Relaxed structures from a DFT study of these cases:
- the reaction Zn* + 2 F* → Zn vacancy + ZnF2(g) at a top Zn atom (originally bonded to 4 F and 1 O) on fluorinated wurtzite ZnO(10-10), with 11.9 F per nm²
- the reaction Zn* + F* + H2(g) → ZnH* + HF(g) at a top Zn atom (originally bonded to 4 F and 1 O) on fluorinated wurtzite ZnO(10-10), with 11.9 F per nm²
- the reaction ZnH* + F* → Zn vacancy + ZnHF(g) at a top Zn atom (originally bonded to 4 F and 1 O) on fluorinated wurtzite ZnO(10-10), with 11.9 F per nm²
- the reaction Zn* + 2 F* + H2(g) → Zn vacancy + ZnHF(g) + HF(g) at a top Zn atom (originally bonded to 4 F and 1 O) on fluorinated wurtzite ZnO(10-10), with 11.9 F per nm²
- the reaction Zn* + F* + SiH4(g) → ZnH* + SiH3F(g) at a top Zn atom (originally bonded to 4 F and 1 O) on fluorinated wurtzite ZnO(10-10), with 11.9 F per nm²
- a top Zn atom (originally bonded to 4 F and 1 O) carrying 1 H (the surface has 1 F fewer) on fluorinated wurtzite ZnO(10-10), with 11.9 F per nm²
- the reaction Zn* + 2 F* + SiH4(g) → Zn vacancy + ZnHF(g) + SiH3F(g) at a top Zn atom (originally bonded to 4 F and 1 O) on fluorinated wurtzite ZnO(10-10), with 11.9 F per nm²

They can include metastable forms and reference structures, such as a clean host or a free molecule. Learned potentials proposed many of the starting structures, and made any amorphous part.

A slab (31 F, 1 H, 48 O and 64 Zn atoms), relaxed in r2SCAN+rVV10 with the first 72 atoms held:
144
Lattice="12.232 0 0 -5.4269 10.9622 0 0 0 32.5" pbc="T T F"
F 7.604 2.604 6
F 3.189 5.344 6
F -1.225 8.085 6
F 6.592 10.825 6
F 5.708 0.108 6.566
F 1.293 2.848 6.566
F 9.11 5.589 6.566
F 4.696 8.329 6.566
Zn 0.763 1.065 7.164
Zn 8.58 3.806 7.164
Zn 4.166 6.546 7.164
Zn -0.249 9.287 7.164
Zn 6.806 1.475 7.353
Zn 2.391 4.216 7.353
Zn -2.023 6.957 7.353
Zn 5.794 9.697 7.353
O 2.419 0.333 7.753
O 10.237 3.073 7.753
O 5.822 5.814 7.753
O 1.407 8.554 7.753
F 8.484 0.379 7.923
F 4.069 3.119 7.923
F -0.345 5.86 7.923
F 7.472 8.6 7.923
O 11.643 0.29 8.563
Zn 10.093 1.431 8.645
O 7.228 3.031 8.563
Zn 5.678 4.171 8.645
O 2.813 5.771 8.563
Zn 1.264 6.912 8.645
O -1.601 8.512 8.563
Zn -3.151 9.652 8.645
Zn 3.641 1.34 8.679
Zn -0.774 4.081 8.679
Zn 7.043 6.822 8.679
Zn 2.629 9.562 8.679
F 5.519 0.695 8.988
F 1.105 3.436 8.988
F 8.922 6.176 8.988
F 4.507 8.917 8.988
Zn 12.2 0.006 10.413
Zn 7.785 2.747 10.413
Zn 3.371 5.487 10.413
Zn -1.044 8.228 10.413
O 9.46 1.704 10.505
O 5.045 4.444 10.505
O 0.63 7.185 10.505
O -3.784 9.925 10.505
O 3.331 1.725 10.573
O -1.083 4.466 10.573
O 6.734 7.206 10.573
O 2.319 9.947 10.573
Zn 6.114 0.017 10.766
Zn 1.699 2.757 10.766
Zn -2.716 5.498 10.766
Zn 5.102 8.238 10.766
Zn 9.171 0.023 11.44
Zn 10.832 2.724 11.447
Zn 4.756 2.763 11.44
Zn 0.342 5.504 11.44
Zn 6.417 5.465 11.447
Zn -4.073 8.244 11.44
Zn 2.002 8.205 11.447
Zn -2.412 10.946 11.447
O 0.27 1.677 11.48
O 6.446 1.766 11.519
O 8.087 4.417 11.48
O 2.031 4.507 11.519
O -2.384 7.247 11.519
O 3.673 7.158 11.48
O -0.742 9.898 11.48
O 5.433 9.988 11.519
O 2.479 0.297 13.342
O 8.668 0.39 13.306
Zn 0.794 1.328 13.348
O 10.303 3.037 13.342
O 4.251 3.127 13.308
Zn 8.619 4.069 13.347
O 5.888 5.777 13.342
O -0.167 5.868 13.304
Zn 4.204 6.811 13.345
O 1.471 8.521 13.341
O 7.647 8.607 13.309
Zn -0.216 9.549 13.347
Zn 6.988 1.405 13.375
Zn 2.571 4.145 13.373
Zn -1.843 6.89 13.376
Zn 5.969 9.627 13.379
Zn 3.914 1.376 14.053
Zn -0.502 4.123 14.065
Zn 7.322 6.857 14.063
Zn 2.899 9.605 14.057
O 5.551 0.34 14.213
O 1.136 3.081 14.216
O 8.958 5.819 14.219
O 4.531 8.561 14.225
O 11.674 0.333 14.336
O 7.271 3.069 14.336
O 2.851 5.812 14.329
O -1.572 8.559 14.331
Zn 9.998 1.372 14.421
Zn 5.595 4.102 14.409
Zn 1.169 6.846 14.411
Zn -3.249 9.59 14.418
F 3.32 2.052 15.833
F 6.705 7.524 15.837
F 2.323 10.328 15.828
F -1.076 4.771 15.85
Zn 1.431 2.708 16.11
Zn 9.289 5.437 16.114
Zn 4.816 8.18 16.121
Zn 0.426 10.921 16.11
Zn 0.071 0.061 16.191
Zn 7.907 2.796 16.189
Zn 3.506 5.518 16.164
O 0.609 7.131 16.248
Zn -0.926 8.28 16.182
O 9.46 1.66 16.273
O 5.051 4.381 16.261
O -3.811 9.875 16.265
F 6.293 1.732 16.89
F 1.895 4.47 16.9
F -2.548 7.223 16.881
F 5.269 9.949 16.889
O 0.235 1.705 17.078
O 8.07 4.444 17.07
O 3.635 7.149 17.082
O -0.796 9.934 17.057
Zn 9.024 0.077 17.468
Zn 4.62 2.827 17.465
Zn 8.011 8.312 17.462
Zn 6.405 5.163 17.649
Zn 0.309 5.636 17.564
Zn -2.456 10.656 17.646
Zn 10.811 2.45 17.654
Zn 1.971 7.767 17.76
F 2.531 9.603 18.223
F 3.519 1.468 18.261
F -0.805 4.23 18.27
F 6.928 6.942 18.265
H 1.056 6.702 18.726
F 9.835 1.22 18.809
F 5.424 3.961 18.816
F -3.404 9.434 18.817

A slab (31 F, 1 H, 48 O and 64 Zn atoms), relaxed in r2SCAN+rVV10 with the first 72 atoms held:
144
Lattice="12.232 0 0 -5.4269 10.9622 0 0 0 32.5" pbc="T T F"
F 7.604 2.604 6
F 3.189 5.344 6
F -1.225 8.085 6
F 6.592 10.825 6
F 5.708 0.108 6.566
F 1.293 2.848 6.566
F 9.11 5.589 6.566
F 4.696 8.329 6.566
Zn 0.763 1.065 7.164
Zn 8.58 3.806 7.164
Zn 4.166 6.546 7.164
Zn -0.249 9.287 7.164
Zn 6.806 1.475 7.353
Zn 2.391 4.216 7.353
Zn -2.023 6.957 7.353
Zn 5.794 9.697 7.353
O 2.419 0.333 7.753
O 10.237 3.073 7.753
O 5.822 5.814 7.753
O 1.407 8.554 7.753
F 8.484 0.379 7.923
F 4.069 3.119 7.923
F -0.345 5.86 7.923
F 7.472 8.6 7.923
O 11.643 0.29 8.563
Zn 10.093 1.431 8.645
O 7.228 3.031 8.563
Zn 5.678 4.171 8.645
O 2.813 5.771 8.563
Zn 1.264 6.912 8.645
O -1.601 8.512 8.563
Zn -3.151 9.652 8.645
Zn 3.641 1.34 8.679
Zn -0.774 4.081 8.679
Zn 7.043 6.822 8.679
Zn 2.629 9.562 8.679
F 5.519 0.695 8.988
F 1.105 3.436 8.988
F 8.922 6.176 8.988
F 4.507 8.917 8.988
Zn 12.2 0.006 10.413
Zn 7.785 2.747 10.413
Zn 3.371 5.487 10.413
Zn -1.044 8.228 10.413
O 9.46 1.704 10.505
O 5.045 4.444 10.505
O 0.63 7.185 10.505
O -3.784 9.925 10.505
O 3.331 1.725 10.573
O -1.083 4.466 10.573
O 6.734 7.206 10.573
O 2.319 9.947 10.573
Zn 6.114 0.017 10.766
Zn 1.699 2.757 10.766
Zn -2.716 5.498 10.766
Zn 5.102 8.238 10.766
Zn 9.171 0.023 11.44
Zn 10.832 2.724 11.447
Zn 4.756 2.763 11.44
Zn 0.342 5.504 11.44
Zn 6.417 5.465 11.447
Zn -4.073 8.244 11.44
Zn 2.002 8.205 11.447
Zn -2.412 10.946 11.447
O 0.27 1.677 11.48
O 6.446 1.766 11.519
O 8.087 4.417 11.48
O 2.031 4.507 11.519
O -2.384 7.247 11.519
O 3.673 7.158 11.48
O -0.742 9.898 11.48
O 5.433 9.988 11.519
O 2.486 0.292 13.343
O 8.67 0.392 13.306
Zn 0.801 1.323 13.345
O 10.295 3.034 13.332
O 4.256 3.129 13.308
Zn 8.615 4.066 13.344
O 5.874 5.777 13.34
O -0.167 5.866 13.31
O 7.653 8.622 13.307
Zn -0.214 9.541 13.349
Zn 6.991 1.411 13.377
Zn 2.579 4.151 13.372
Zn 4.191 6.814 13.351
Zn -1.843 6.889 13.374
O 1.47 8.504 13.353
Zn 5.972 9.639 13.378
Zn 3.927 1.372 14.042
Zn -0.498 4.109 14.044
Zn 7.298 6.874 14.041
Zn 2.898 9.603 14.05
O 5.559 0.333 14.21
O 1.144 3.079 14.204
O 8.933 5.832 14.19
O 4.538 8.567 14.214
O 11.68 0.338 14.342
O 7.266 3.076 14.342
O 2.847 5.813 14.339
O -1.563 8.549 14.344
Zn 10.001 1.374 14.422
Zn 5.588 4.11 14.422
Zn 1.161 6.833 14.442
Zn -3.24 9.588 14.427
F 3.347 2.039 15.828
F -1.168 4.725 15.808
F 6.716 7.541 15.829
F 2.336 10.317 15.82
Zn 1.473 2.697 16.09
Zn 9.213 5.459 16.077
Zn 4.83 8.203 16.115
Zn 0.445 10.915 16.107
Zn 0.085 0.077 16.199
Zn 7.91 2.804 16.196
Zn 3.488 5.537 16.192
Zn -0.921 8.24 16.198
O 9.481 1.695 16.271
O 5.036 4.394 16.272
O 0.589 7.053 16.299
O -3.797 9.886 16.273
F 6.297 1.732 16.883
F 1.897 4.459 16.896
F -2.568 7.217 16.873
F 5.289 9.967 16.897
O 0.246 1.733 17.061
O 8.049 4.453 17.083
O 3.624 7.192 17.059
O -0.755 9.9 17.059
Zn 9.078 0.142 17.49
Zn 4.626 2.827 17.468
Zn 0.17 5.463 17.526
Zn 8.004 8.322 17.466
Zn 10.865 2.576 17.628
Zn 6.383 5.174 17.663
Zn 1.959 7.883 17.667
Zn -2.414 10.628 17.652
H -0.794 4.19 18.131
F 2.556 9.689 18.224
F 3.543 1.447 18.254
F 6.906 6.959 18.26
F 9.919 1.319 18.79
F 5.424 3.954 18.826
F 1.016 6.64 18.825
F -3.379 9.418 18.819

A molecule (1 F, 1 H and 1 Zn atoms), relaxed in r2SCAN+rVV10:
3
pbc="F F F"
Zn -0.037 -0.076 -0.012
H -0.681 -1.383 -0.23
F 0.718 1.458 0.242
